Relaxed surfaces of La2KFe2SbTiCa2O12 (P21)

Miller indices refer to the conventional cell with roughly a = 5.6 Å, b = 5.6 Å, c = 17.9 Å, beta = 99.0°. A slab's termination, or an adsorbate's site, needn't be the most stable one. Unless it was free, the lattice is the bulk crystal's, which may come from another functional.

A (001) slab (8 Ca, 8 Fe, 4 K, 8 La, 48 O, 4 Sb and 4 Ti atoms, net moment 1.2 μB), relaxed in r2SCAN with the first 32 atoms held:
84
Lattice="5.5714 0 0 0 11.1864 0 0 0 31.4314" pbc="T T F"
La 4.624 5.499 13.21
La 4.624 11.092 13.21
K 1.795 2.758 13.371
K 1.795 8.351 13.371
O 4.427 2.955 13.591
O 2.266 5.587 13.644
O 4.427 8.548 13.591
O 2.266 11.181 13.644
O 0.238 1.185 15.195
O 0.238 6.778 15.195
O 0.604 4.113 15.356
O 0.604 9.707 15.356
Ti 1.888 0.067 15.489
Sb 4.659 2.829 15.505
Ti 1.888 5.66 15.489
Sb 4.659 8.423 15.505
O 3.101 1.59 15.836
O 3.101 7.183 15.836
O 3.434 4.375 15.87
O 3.434 9.968 15.87
Ca 4.806 0.169 17.184
Ca 1.832 3.092 17.234
Ca 4.806 5.762 17.184
Ca 1.832 8.685 17.234
O 5.074 2.654 17.432
O 1.525 5.548 17.42
O 5.074 8.247 17.432
O 1.525 11.141 17.42
O 2.29 2.751 19.402
O 4.312 5.45 19.39
O 2.29 8.344 19.402
O 4.312 11.044 19.39
Fe 4.584 2.74 7.976
Fe 1.79 5.535 7.953
Fe 4.584 8.333 7.972
Fe 1.79 11.128 7.953
O 0.407 1.35 8.249
O 3.177 1.354 8.236
O 3.182 4.127 8.23
O 0.407 6.943 8.245
O 3.176 6.947 8.234
O 0.412 9.717 8.249
O 3.181 9.72 8.228
O 0.412 4.124 8.251
La 4.566 5.538 9.579
La 4.566 11.128 9.579
La 1.806 2.739 9.657
La 1.805 8.331 9.655
O 3.221 4.158 11.301
O 3.22 9.751 11.301
O 3.305 1.327 11.361
O 0.343 4.187 11.439
O 3.304 6.921 11.361
O 0.342 9.781 11.439
O 0.4 1.301 11.488
O 0.399 6.894 11.489
Fe 4.572 2.748 11.578
Fe 1.822 5.541 11.635
Fe 4.571 8.341 11.576
Fe 1.822 11.133 11.634
Ca 1.997 0.366 19.573
Ca 4.543 3.013 19.594
Ca 1.97 5.856 19.606
Ca 4.584 8.632 19.581
O 0.784 9.934 20.815
O 0.336 1.73 20.92
O 0.683 4.465 21.03
O 0.243 7.231 21.046
Sb 4.672 5.593 21.327
Ti 1.907 8.531 21.272
Sb 4.759 0.074 21.39
Ti 1.882 2.834 21.38
O 3.072 1.319 21.532
O 3.131 6.834 21.529
O 3.506 4.017 21.583
O 3.527 9.425 21.609
O 1.519 2.871 23.198
La 4.789 8.163 23.169
O 1.385 8.479 23.19
O 4.882 5.798 23.3
La 4.705 2.691 23.454
K 1.947 5.516 23.475
K 1.961 0.227 23.908
O 4.385 1.115 24.622

A (001) slab (4 Ca, 4 Fe, 2 K, 4 La, 24 O, 2 Sb and 2 Ti atoms, net moment 1.4 μB), relaxed in r2SCAN with the first 19 atoms held:
42
Lattice="5.5932 0 0 0 5.5714 0 0 0 31.5037" pbc="T T F"
O 1.431 3.193 13.288
O 4.256 3.245 13.322
O 1.398 0.314 13.425
O 4.298 0.348 13.465
Fe 2.851 4.547 13.503
Fe 0.05 1.784 13.644
La 0.094 4.624 15.268
K 2.835 1.795 15.428
O 2.639 4.427 15.649
O 0.006 2.266 15.702
O 4.408 0.238 17.253
O 1.48 0.604 17.414
Ti 5.526 1.888 17.547
Sb 2.764 4.659 17.563
O 4.003 3.101 17.894
O 1.219 3.434 17.928
Ca 5.425 4.806 19.242
Ca 2.502 1.832 19.292
O 0.045 1.525 19.477
K 0.105 4.562 7.796
O 5.351 1.765 7.914
O 2.898 4.135 7.874
La 3.033 2.004 8.259
Fe 0.085 1.715 9.76
Fe 2.86 4.594 9.832
O 1.478 0.374 10.127
O 4.231 0.379 10.214
O 1.482 3.054 10.165
O 4.23 3.058 10.219
La 0.068 4.485 11.618
La 2.862 1.747 11.857
O 2.936 5.073 19.47
O 2.551 2.302 21.361
O 0.115 4.416 21.47
Ca 5.587 2.031 21.789
Ca 2.643 4.635 21.801
O 4.084 0.566 22.928
O 1.393 0.575 23.124
Ti 2.717 1.974 23.134
O 4.107 3.247 23.311
O 1.402 3.258 23.537
Sb 5.522 4.725 23.469

A (013) slab (12 Ca, 12 Fe, 6 K, 12 La, 72 O, 6 Sb and 6 Ti atoms), relaxed in r2SCAN with the first 47 atoms held:
126
Lattice="5.5714 0 0 -2.4428 24.1835 0 0 0 27.5972" pbc="T T F"
O 5.266 0.286 11.634
O 1.298 14.333 11.722
Fe 1.344 6.44 11.848
O 2.68 16.716 11.883
O -0.839 22.539 11.864
K -1.334 14.31 12.016
O 2.757 11.87 12.371
Sb 4.041 1.62 12.493
O 0.064 11.794 12.49
Ti -1.241 17.703 12.484
O -0.064 7.655 12.595
La 1.385 9.668 12.632
O 2.814 7.533 12.666
La 4.076 5.302 13.006
O 0.306 18.869 13.146
Ca -1.297 20.742 13.123
O 0.862 4.928 13.244
O 1.945 21.188 13.301
Fe 1.418 12.935 13.364
Ca 1.297 0.193 13.504
O 2.891 2.985 13.463
O 0.028 2.242 13.616
O 3.047 18.681 13.69
Fe 4.153 8.486 13.768
O -0.862 16.425 13.817
O 3.626 0.355 13.957
La 1.495 16.174 14.182
O 2.791 13.911 14.432
Ti 1.241 3.549 14.472
La 4.187 11.757 14.503
O 0.116 13.78 14.501
Sb 1.53 19.679 14.511
O -0.116 9.59 14.654
O 2.781 9.517 14.783
O 4.273 6.793 15.103
K 1.334 7.088 15.092
O -0.028 20.777 15.175
Fe -1.344 14.974 15.276
Ca 1.677 22.734 15.263
O -1.604 23.052 15.253
O 2.524 4.718 15.493
Ca 3.895 2.258 15.574
O -0.306 4.166 15.661
O 1.298 18.213 15.749
O 1.604 2.236 15.892
Fe 1.344 10.321 15.876
O 2.68 20.597 15.911
O -1.33 13.166 7.228
K 4.369 10.422 7.713
O 0.063 4.118 8.122
Fe 1.271 2.782 8.262
Sb 0.905 21.242 8.33
O -0.541 19.948 8.381
O 0.193 7.892 8.549
O 2.863 7.928 8.526
O 3.039 3.177 8.607
La 1.493 6.05 8.615
Ti -1.242 13.944 8.716
O -0.045 15.403 9.107
O 0.889 1.174 9.178
Fe 1.542 9.075 9.246
Ca -1.122 17.7 9.246
La 4.028 1.17 9.272
O 0.013 22.834 9.283
O 2.621 14.412 9.432
O 2.156 17.316 9.369
Fe 4.288 4.465 9.505
O 2.847 23.011 9.589
O -0.788 12.59 9.867
Ca -1.706 20.964 9.93
O 1.589 20.664 10.067
O 2.896 10.107 10.304
La 1.549 12.258 10.31
La 4.29 7.863 10.353
O 0.269 10.007 10.368
Sb 1.491 15.795 10.36
Ti -1.323 23.823 10.351
O -0.086 5.649 10.508
O 2.767 5.62 10.697
O 4.335 2.862 11.041
K 1.382 3.283 11.18
Fe 4.295 11.048 11.237
O 0.013 16.992 11.176
O -1.581 19.164 11.19
O 2.641 0.764 11.32
Ca 1.672 18.763 11.268
Ca 1.393 22.558 11.509
K -1.345 18.143 15.909
O 2.786 15.759 16.376
Sb 4.042 5.505 16.536
O 2.738 11.552 16.517
Ti -1.239 21.671 16.516
O -0.106 11.47 16.58
O 0.024 15.75 16.56
La 1.294 13.567 16.748
O 0.346 22.593 17.144
O 4.324 0.672 17.256
La 4.027 9.243 17.291
O 1.377 9.027 17.357
Ca 1.18 0.651 17.496
Ca 1.293 3.988 17.531
O 2.967 6.85 17.495
Fe 1.334 16.884 17.544
O 0.122 6.014 17.604
O -0.868 20.188 17.814
O 3.207 22.602 17.766
O 3.616 4.231 18.023
Fe 4.026 12.269 17.993
La 1.538 20.033 18.06
O 2.71 17.919 18.446
Ti 1.07 7.458 18.462
O -0.199 13.517 18.533
O 2.735 13.556 18.549
La -1.473 15.413 18.494
Sb 1.517 23.297 18.537
O 0.681 2.357 18.793
Fe -1.202 18.625 18.783
O 3.902 10.722 18.944
O 0.068 17.338 18.932
Ca 4.144 2.272 19.084
O -0.496 8.095 19.108
Ca 3.88 6.293 19.512
K 1.17 11.13 19.499
O 3.006 0.355 19.562
O 1.467 21.687 19.557
O 1.858 6.914 19.938

A (001) slab (4 Ca, 4 Fe, 2 K, 4 La, 24 O, 2 Sb and 2 Ti atoms), relaxed in r2SCAN:
42
Lattice="5.5932 0 0 0 5.5714 0 0 0 31.0971" pbc="T T F"
O 0.177 1.163 7.824
O 2.9 4.765 7.862
Ca 2.55 1.414 8.078
Ca 5.212 4.483 8.061
O 3.967 2.783 9.337
O 1.151 3.214 9.374
Sb 5.545 1.605 9.726
Ti 2.7 4.373 9.73
O 4.336 0.031 9.912
O 1.663 0.501 10.051
O 5.439 1.849 11.639
O 2.798 3.976 11.591
K 0.052 4.467 11.893
La 2.902 1.648 12.044
Fe 2.86 4.479 13.65
O 1.512 0.336 13.847
Fe 0.067 1.709 13.804
O 4.21 0.374 13.89
O 1.472 3.009 13.984
O 4.24 3.069 14.017
La 0.071 4.509 15.445
La 2.868 1.749 15.652
O 1.443 3.189 17.079
O 4.269 3.248 17.113
O 1.413 0.312 17.207
O 4.308 0.35 17.25
Fe 2.863 4.549 17.293
Fe 0.063 1.779 17.446
La 0.105 4.609 19.053
K 2.849 1.79 19.204
O 0.001 2.28 19.506
O 2.643 4.408 19.458
O 4.46 0.185 21.046
O 1.539 0.655 21.185
Ti 5.496 1.884 21.367
Sb 2.748 4.652 21.371
O 3.947 3.043 21.723
O 1.17 3.474 21.759
Ca 2.415 1.774 23.036
Ca 5.346 4.844 23.02
O 0.103 1.492 23.236
O 2.973 5.094 23.274

A (113) slab (16 Ca, 16 Fe, 8 K, 16 La, 96 O, 8 Sb and 8 Ti atoms, net moment 0.5 μB), relaxed in r2SCAN with the first 64 atoms held:
168
Lattice="7.8946 0 0 -1.7855 22.3813 0 0 0 28.9578" pbc="T T F"
Fe 5.204 7.855 12.309
O 1.475 17.562 12.282
O 1.108 20.213 12.283
Fe 1.277 7.973 12.388
O 7.196 8.083 12.377
O 7.076 2.21 12.537
O 3.191 8.071 12.555
O 5.566 15.144 12.553
O 5.025 17.928 12.593
K 7.17 5.228 12.724
O 1.062 14.897 12.774
Ti 1.117 2.345 12.922
Sb 5.098 2.324 12.922
La 3.232 5.309 12.879
O 1.373 11.844 12.853
O 5.175 11.887 12.963
O 3.118 2.334 13.147
Ca 1.19 22.255 13.205
Ca -0.66 19.106 13.281
Ca 3.065 19.117 13.347
Ca 5.094 22.154 13.41
O 5.173 3.972 13.928
Sb 1.314 16.434 13.917
Ti 5.248 16.443 13.881
O 1.333 6.751 13.963
O 3.291 15.976 13.992
O -0.645 16.858 13.973
O 5.188 6.894 14.068
La 3.361 13.337 14.1
O 0.936 0.791 14.241
K -0.656 13.467 14.195
O 0.901 3.58 14.33
O 3.298 10.566 14.379
Fe 5.26 10.707 14.548
O -0.641 10.647 14.562
Fe 1.325 10.829 14.622
O 3.629 20.856 14.643
O 5.452 1.324 14.654
La 7.219 8.015 14.945
O 1.732 18.04 14.995
La 3.283 8.183 15.065
O -0.788 20.464 15.109
Fe 1.272 5.376 15.38
O 3.264 5.603 15.448
O 5.438 15.083 15.354
O 5.071 17.734 15.355
Fe 5.239 5.494 15.459
O 7.154 5.591 15.626
O 1.634 12.664 15.624
O 1.359 22.112 15.608
O 1.093 15.449 15.665
K 3.238 2.748 15.795
O 5.024 12.418 15.845
O 5.336 9.364 15.924
La 7.194 2.829 15.95
O 1.243 9.407 16.034
Sb -0.619 22.226 15.994
Ti 3.294 22.247 15.993
O 5.295 22.236 16.219
Ca 5.153 19.775 16.277
Ca -0.867 16.638 16.418
Ca 3.303 16.626 16.352
Ca 1.162 19.675 16.481
O 1.241 1.493 17
O -0.685 15.623 7.662
O 3.631 15.81 7.87
K -0.542 18.867 7.94
O 5.173 12.058 8.1
O 1.352 12.083 8.171
Fe 5.452 15.679 8.184
La 3.539 18.038 8.33
O 5.331 6.38 8.635
Fe 0.863 15.984 8.564
La -0.704 13.002 8.708
O 4.952 3.394 8.846
La 3.285 13.164 8.78
O 1.163 3.109 9.038
O 0.971 6.565 9.122
O 1.481 17.68 9.149
O 5.199 19.774 9.094
K 3.197 7.768 9.234
Fe 1.29 10.552 9.315
Fe 5.203 10.561 9.289
O -0.713 10.421 9.379
O 6.893 0.35 9.537
O 3.258 10.665 9.492
O 1.062 20.477 9.572
Ti 5.012 4.922 9.707
La 6.865 7.563 9.709
Sb 1.127 4.806 9.847
O 5.577 14.519 9.795
O 1.136 14.609 9.801
Ca 6.853 2.444 9.919
O 5.14 17.18 9.859
O 3.068 5.089 10.078
O 7.078 4.893 10.157
Ca 3.551 21.522 10.235
Ca -1.011 21.767 10.201
Ca 3.065 2.513 10.293
Sb 5.282 18.873 10.836
O 3.251 19.13 10.786
Ti 1.247 19.161 10.769
O 5.246 9.302 10.907
O -0.648 18.516 10.904
O 1.254 9.344 10.967
La -0.676 15.893 11.141
O -0.635 12.96 11.227
K 3.25 15.932 11.158
O 5.09 6.31 11.328
O 3.298 13.179 11.307
O 4.832 3.442 11.369
O 1.547 1.049 11.528
Fe 1.302 13.307 11.489
Fe 5.283 13.34 11.483
O 1.408 4.031 11.706
O 5.552 20.545 11.821
La 3.25 10.498 11.887
O 4.887 0.557 12.01
La -0.665 10.635 11.955
Ti 1.303 13.942 16.993
Sb 5.278 13.972 17.003
O 1.348 4.444 17.069
O 5.267 4.365 17.081
O -0.691 13.487 17.057
O 3.318 14.331 17.069
La -0.378 10.923 17.232
O 3.084 20.933 17.228
K 3.245 10.967 17.26
O 4.949 1.261 17.411
O -0.6 8.113 17.419
O 3.26 8.104 17.474
O -0.441 18.309 17.644
O -0.247 21.202 17.6
Fe 5.286 8.314 17.731
Fe 1.329 8.374 17.988
La 3.272 5.729 18.135
O 5.709 15.54 18.082
La 7.233 5.706 18.194
O 1.322 12.548 18.199
O 3.33 17.912 18.213
Fe 4.837 2.88 18.273
Fe 1.325 2.966 18.303
O 7.358 3.166 18.436
O 5.538 10.112 18.513
O 1.161 15.167 18.554
O 5.259 6.769 18.809
O 5.047 12.952 18.753
O 5.343 19.822 18.791
O 3.083 3.148 18.915
O 1.327 6.736 18.908
O 1.111 10.019 18.965
O 1.452 19.743 19.011
La 1.513 22.233 18.968
K 7.173 0.255 19.071
Ca 1.138 17.443 19.113
Ca 5.531 17.535 19.066
Ti -0.606 19.881 19.301
Ca -0.39 13.696 19.525
Ca 2.859 13.675 19.473
Sb 3.436 19.608 19.677
Ti 5.194 11.359 19.751
O 3.299 21.524 20.049
O -0.35 21.39 20.203
O -0.648 18.348 20.286
O 3.435 11.337 20.373
O 6.738 11.687 20.493
Sb 1.453 10.984 20.794
O 1.29 12.92 20.842

A (113) slab (16 Ca, 16 Fe, 8 K, 16 La, 96 O, 8 Sb and 8 Ti atoms, net moment 0.9 μB), relaxed in r2SCAN with the first 64 atoms held:
168
Lattice="7.8946 0 0 -1.7855 22.3813 0 0 0 28.9578" pbc="T T F"
Fe 5.204 7.855 12.309
O 1.475 17.562 12.282
O 1.108 20.213 12.283
Fe 1.277 7.973 12.388
O 7.196 8.083 12.377
O 7.076 2.21 12.537
O 3.191 8.071 12.555
O 5.566 15.144 12.553
O 5.025 17.928 12.593
K 7.17 5.228 12.724
O 1.062 14.897 12.774
Ti 1.117 2.345 12.922
Sb 5.098 2.324 12.922
La 3.232 5.309 12.879
O 1.373 11.844 12.853
O 5.175 11.887 12.963
O 3.118 2.334 13.147
Ca 1.19 22.255 13.205
Ca -0.66 19.106 13.281
Ca 3.065 19.117 13.347
Ca 5.094 22.154 13.41
O 5.173 3.972 13.928
Sb 1.314 16.434 13.917
Ti 5.248 16.443 13.881
O 1.333 6.751 13.963
O 3.291 15.976 13.992
O -0.645 16.858 13.973
O 5.188 6.894 14.068
La 3.361 13.337 14.1
O 0.936 0.791 14.241
K -0.656 13.467 14.195
O 0.901 3.58 14.33
O 3.298 10.566 14.379
Fe 5.26 10.707 14.548
O -0.641 10.647 14.562
Fe 1.325 10.829 14.622
O 3.629 20.856 14.643
O 5.452 1.324 14.654
La 7.219 8.015 14.945
O 1.732 18.04 14.995
La 3.283 8.183 15.065
O -0.788 20.464 15.109
Fe 1.272 5.376 15.38
O 3.264 5.603 15.448
O 5.438 15.083 15.354
O 5.071 17.734 15.355
Fe 5.239 5.494 15.459
O 7.154 5.591 15.626
O 1.634 12.664 15.624
O 1.359 22.112 15.608
O 1.093 15.449 15.665
K 3.238 2.748 15.795
O 5.024 12.418 15.845
O 5.336 9.364 15.924
La 7.194 2.829 15.95
O 1.243 9.407 16.034
Sb -0.619 22.226 15.994
Ti 3.294 22.247 15.993
O 5.295 22.236 16.219
Ca 5.153 19.775 16.277
Ca -0.867 16.638 16.418
Ca 3.303 16.626 16.352
Ca 1.162 19.675 16.481
O 1.241 1.493 17
O -0.685 15.607 7.66
O 3.634 15.808 7.87
K -0.539 18.879 7.939
O 5.175 12.061 8.102
O 1.355 12.085 8.17
Fe 5.453 15.679 8.188
La 3.537 18.036 8.331
O 5.33 6.376 8.631
Fe 0.859 15.984 8.561
La -0.7 13.004 8.704
O 4.954 3.389 8.846
La 3.286 13.167 8.78
O 1.165 3.107 9.037
O 0.973 6.568 9.132
O 1.477 17.679 9.146
O 5.198 19.77 9.092
K 3.199 7.766 9.231
Fe 1.292 10.553 9.316
Fe 5.205 10.563 9.289
O -0.711 10.423 9.377
O 6.895 0.347 9.534
O 3.26 10.666 9.49
O 1.061 20.476 9.571
Ti 5.011 4.917 9.705
La 6.859 7.556 9.707
Sb 1.128 4.803 9.847
O 5.576 14.514 9.8
O 1.137 14.613 9.802
Ca 6.855 2.441 9.92
O 5.141 17.177 9.859
O 3.07 5.088 10.075
O 7.078 4.891 10.154
Ca 3.553 21.522 10.235
Ca -1.01 21.768 10.201
Ca 3.066 2.508 10.295
Sb 5.282 18.871 10.835
O 3.25 19.127 10.783
Ti 1.247 19.161 10.77
O 5.247 9.303 10.904
O -0.648 18.516 10.904
O 1.256 9.348 10.97
La -0.668 15.898 11.145
O -0.636 12.959 11.227
K 3.25 15.932 11.16
O 5.093 6.313 11.323
O 3.302 13.18 11.309
O 4.832 3.444 11.368
O 1.548 1.05 11.524
Fe 1.304 13.305 11.487
Fe 5.29 13.346 11.484
O 1.409 4.035 11.705
O 5.549 20.544 11.818
La 3.255 10.498 11.884
O 4.886 0.558 12.006
La -0.666 10.633 11.954
Ti 1.3 13.943 16.999
Sb 5.277 13.971 17.004
O 5.254 4.36 17.061
O 1.316 4.467 17.077
O -0.692 13.485 17.059
O 3.317 14.331 17.068
La -0.382 10.909 17.247
O 3.084 20.936 17.231
K 3.243 10.964 17.262
O 4.958 1.272 17.402
O -0.603 8.117 17.422
O 3.258 8.1 17.471
O -0.442 18.308 17.643
O -0.248 21.195 17.598
Fe 5.277 8.299 17.734
Fe 1.335 8.362 17.991
La 3.257 5.702 18.129
O 5.708 15.541 18.083
La 7.241 5.705 18.191
O 1.323 12.549 18.2
O 3.328 17.917 18.209
Fe 4.929 2.886 18.294
Fe 1.311 2.964 18.355
O 7.291 3.149 18.43
O 5.525 10.105 18.515
O 1.159 15.168 18.553
O 5.252 6.753 18.801
O 5.045 12.949 18.754
O 5.343 19.831 18.786
O 3.132 3.15 18.869
O 1.326 6.736 18.923
O 1.114 10.018 18.965
O 1.449 19.749 19.007
La 1.499 22.252 18.952
K 7.179 0.247 19.054
Ca 1.137 17.449 19.112
Ca 5.528 17.543 19.063
Ti -0.606 19.888 19.3
Ca -0.392 13.696 19.525
Ca 2.859 13.674 19.476
Ti 5.191 11.355 19.75
Sb 3.43 19.628 19.668
O 3.288 21.546 20.035
O -0.351 21.399 20.199
O -0.65 18.354 20.284
O 3.434 11.34 20.378
O 6.746 11.677 20.477
Sb 1.449 10.984 20.793
O 1.288 12.922 20.842

A (014) slab (16 Ca, 16 Fe, 8 K, 16 La, 96 O, 8 Sb and 8 Ti atoms, net moment 1.3 μB), relaxed in r2SCAN with the first 62 atoms held:
168
Lattice="5.5714 0 0 -2.4428 28.3519 0 0 0 29.3026" pbc="T T F"
La -1.385 22.177 12.201
O 5.123 2.776 12.339
O 2.891 13.346 12.418
O 3.741 0.394 12.518
Fe -1.344 25.471 12.51
O 0.028 12.633 12.675
O -0.116 20.054 12.658
K 1.109 0.414 12.813
Ti 1.202 3.839 12.794
O 2.781 20 12.796
Ca 1.297 10.589 12.856
Ca 1.146 6.937 12.994
O 4.388 7.404 13.108
O 2.748 5.086 13.283
O 3.626 10.813 13.28
Ti 1.241 14.048 13.337
K 1.334 17.639 13.447
O -1.298 17.349 13.5
O 2.757 26.4 13.51
O 0.064 26.342 13.639
O -0.081 4.977 13.849
Fe 1.344 20.951 13.764
La 1.385 24.257 14.082
O 2.524 15.35 14.182
O 1.581 2.762 14.294
O -0.064 22.26 14.331
Fe 1.418 27.596 14.342
O -0.306 14.828 14.426
O 2.814 22.149 14.419
Sb 3.973 6.082 14.52
Ca 3.895 12.927 14.611
La 3.938 2.566 14.691
Ca 4.12 9.213 14.829
O 0.839 9.526 14.775
O 1.604 12.951 14.929
O 2.415 7.263 15.02
Sb 4.041 16.272 15.088
La -1.495 19.989 15.072
O 2.559 0.241 15.347
O 5.234 0.362 15.26
O 0.862 19.652 15.361
Fe -1.418 23.248 15.374
La -1.385 26.591 15.637
O -0.448 7.189 15.775
Fe 1.098 1.533 15.945
O 2.891 17.76 15.854
O 3.741 4.807 15.953
O 0.028 17.047 16.11
O -0.116 24.468 16.094
K 1.109 4.827 16.248
Ti 1.202 8.252 16.229
O 2.781 24.413 16.232
Ca 1.297 15.003 16.291
Ca 1.146 11.351 16.43
O 4.388 11.818 16.543
O 2.748 9.5 16.719
O 3.626 15.227 16.716
Ti 1.241 18.462 16.772
O 5.2 2.462 16.946
O -1.298 21.762 16.936
K 1.334 22.053 16.883
O 2.507 2.404 17.075
Ca 3.989 0.009 8.026
O 0.675 0.696 7.984
O 0.44 5.765 8.063
Sb 4.526 6.927 8.062
La 1.317 21.713 8.078
O 0.885 10.959 8.5
La 4.271 10.764 8.557
O 0.023 15.794 8.583
O -0.105 19.683 8.584
O 2.7 19.718 8.561
O -0.004 26.799 8.563
O 1.4 23.663 8.806
La -1.52 17.797 8.862
O 2.824 8.978 8.979
Fe -1.2 14.529 9.019
O 2.693 26.738 9.042
O -0.044 8.454 9.072
K -1.376 24.54 9.052
Ti -1.356 27.752 9.249
Fe -1.469 20.849 9.279
Ca 1.008 2.423 9.463
O 2.885 15.505 9.544
O 4.37 3.049 9.738
O 3.785 6.446 9.841
Ca 1.519 6.57 9.764
Ti 1.37 9.654 9.786
O 2.76 0.68 9.894
O 4.29 12.838 9.883
K 1.431 13.198 9.905
Fe 1.195 16.305 10.037
O -0.039 21.81 10.166
O 2.711 21.763 10.231
O 5.496 0.634 10.517
La 1.301 19.646 10.681
O 2.52 10.986 10.752
O -0.137 17.584 10.782
Fe 1.409 23.303 10.772
O -0.381 10.449 10.92
O 2.785 17.72 11.028
La 1.365 26.686 10.962
Sb 3.957 1.699 11.074
Ca 3.985 8.418 11.117
O -1.025 26.645 11.084
Ca 4.171 4.742 11.307
O 0.885 5.21 11.395
O 1.577 8.475 11.378
O 2.36 2.865 11.608
Sb 4.04 11.872 11.68
O 0.879 15.219 11.909
La 3.984 15.649 11.855
O 0.069 24.14 11.929
O 2.79 24.206 11.858
Fe -1.456 18.824 12.015
Fe 1.334 25.393 17.234
O -0.145 9.292 17.277
La 3.804 0.307 17.491
O 2.485 19.777 17.603
Fe 3.825 3.742 17.728
O 1.58 7.15 17.679
O 2.779 26.673 17.723
O -0.342 19.201 17.826
O -0.094 26.64 17.776
La 3.939 6.961 17.931
Sb 3.965 10.489 17.996
O 0.778 13.995 18.073
Ca 3.924 17.251 18.14
Ca 4.171 13.518 18.269
O 2.465 11.672 18.412
O 1.599 17.379 18.391
Sb -1.531 20.676 18.522
O -0.381 4.716 18.733
La -1.556 24.47 18.733
O 2.522 4.774 18.949
O 1.392 24.298 18.882
O -0.304 11.478 19.06
Fe -1.454 27.6 19.086
La 1.044 2.629 19.19
O 3.613 9.068 19.323
O 2.991 22.194 19.263
O 2.484 0.498 19.538
O 5.162 0.561 19.485
O 0.179 21.277 19.485
Ca 1.101 15.474 19.6
Ca 1.36 19.309 19.624
Fe 1.098 5.957 19.719
Ti 1.263 12.406 19.867
K 0.857 9.231 20
O -1.141 16.11 20.019
O 2.727 13.918 20.122
O 3.57 19.697 20.153
Ti 1.086 22.845 20.15
O -1.606 26.19 20.205
O -0.53 6.83 20.298
Fe 3.821 1.543 20.402
Fe 3.51 7.814 20.712
O 0.009 13.745 20.742
O -0.49 23.555 20.687
K 1.177 26.395 20.763
La 3.859 4.648 20.919
O 2.587 2.672 20.991
O 5.075 2.664 20.986
O 2.269 6.552 21.134
O 1.66 11.379 21.101
Sb 4.028 14.701 21.351
Ca -1.697 21.802 21.35
O 1.847 22.48 21.695

A (10-2) slab (12 Ca, 12 Fe, 6 K, 12 La, 72 O, 6 Sb and 6 Ti atoms), relaxed in r2SCAN with the first 64 atoms held:
126
Lattice="5.5932 0 0 0 19.1706 0 0 0 31.8512" pbc="T T F"
Sb 2.764 4.631 12.11
Ti 2.73 11.066 12.156
O 2.842 9.161 12.633
O 1.398 0.359 12.725
O 4.298 0.381 12.678
Ca 5.298 9.458 12.835
Fe 0.055 15.852 12.881
La 0.094 2.561 13.101
O 2.639 2.989 13.121
O 1.219 5.474 13.07
O 4.003 5.583 13.387
O 1.207 11.259 13.403
O 4.015 11.367 13.72
O 5.435 13.852 13.669
La 2.891 14.281 13.689
Fe 2.851 0.99 13.909
Ca 2.502 7.384 13.955
O 1.501 16.46 14.112
O 4.194 16.482 14.065
O 0.045 7.68 14.157
Ti 5.526 5.775 14.634
Sb 5.56 12.21 14.68
La 0.057 18.498 14.711
O 0.006 3.94 15.061
O 1.431 1.36 15.229
O 4.256 1.37 15.167
Ca 2.628 10.747 15.515
Fe 2.846 16.898 15.492
K 2.835 3.889 15.604
O 1.612 12.973 15.595
O 1.48 6.191 15.855
O 0.143 10.634 15.863
O 2.94 8.537 15.989
O 4.276 12.98 15.996
K 0.039 15.281 16.247
O 4.408 6.198 16.256
Ca 5.425 8.424 16.336
Fe 0.05 2.273 16.36
O 4.228 17.811 16.622
O 1.46 17.801 16.684
O 2.802 15.23 16.79
La 2.854 0.673 17.14
Sb 2.764 6.96 17.171
Ti 2.73 13.396 17.217
O 4.298 2.71 17.739
O 2.842 11.49 17.695
O 1.398 2.688 17.786
Ca 5.298 11.787 17.896
Fe 0.055 18.181 17.942
O 1.219 7.803 18.131
La 0.094 4.89 18.163
O 2.639 5.318 18.182
O 4.003 7.912 18.448
O 1.207 13.588 18.464
O 5.435 16.182 18.73
La 2.891 16.61 18.75
O 4.015 13.696 18.781
Fe 2.851 3.319 18.97
Ca 2.502 9.713 19.017
O 4.194 18.812 19.126
O 0.045 10.009 19.218
O 1.501 18.789 19.173
Ti 5.526 8.104 19.695
Sb 5.56 14.54 19.741
O 4.717 11.685 8.101
Fe 5.331 13.373 8.411
O 3.747 3.217 8.706
O 3.373 9.2 8.763
La 2.574 11.527 8.791
O 0.174 5.048 9.024
Ca 2.399 4.951 8.977
O 4.061 14.58 8.951
O 1.408 13.733 9.13
Sb 5.19 9.648 9.369
Ti 5.187 3.409 9.677
La 5.592 16.306 9.74
K 2.721 1.236 9.969
O 0.035 1.672 10.302
O 1.35 18.096 10.288
O 4.28 18.079 10.258
Fe 2.801 14.437 10.377
Ca 2.391 8.402 10.598
O 1.602 10.717 10.728
O 1.573 3.838 10.816
O 0.006 8.25 10.805
O 4.267 10.705 10.831
O 2.932 6.207 10.886
Fe 0.011 19.165 11.121
Ca 5.445 6.062 11.181
O 4.474 3.95 11.346
K 0.026 12.862 11.342
O 1.444 15.446 11.541
O 4.213 15.473 11.572
O 2.849 12.961 11.756
La 2.83 17.555 11.996
La 0.034 1.616 19.856
O 0.052 6.209 20.095
O 1.417 3.698 20.279
O 4.241 3.724 20.31
K 2.823 6.308 20.509
O 1.677 15.22 20.505
Fe 2.807 0.005 20.73
Ca 2.648 13.108 20.67
O 1.471 8.466 21.019
O 2.804 10.92 21.045
O 0.135 12.963 20.965
O 4.37 15.332 21.035
O 4.399 8.453 21.124
Ca 5.188 10.769 21.254
Fe 0.005 4.734 21.474
O 2.831 17.498 21.549
O 1.484 1.092 21.593
O 4.147 1.074 21.563
K 5.517 17.934 21.882
La 2.796 2.865 22.111
Ti 2.391 15.761 22.174
Sb 2.394 9.522 22.482
O 4.205 5.438 22.721
O 2.971 14.122 22.827
O 1.265 4.59 22.9
Ca 5.196 14.219 22.875
La 5.371 7.644 23.061
O 0.577 9.971 23.088
O 0.95 15.953 23.146
Fe 2.535 5.797 23.44
O 1.922 7.486 23.747
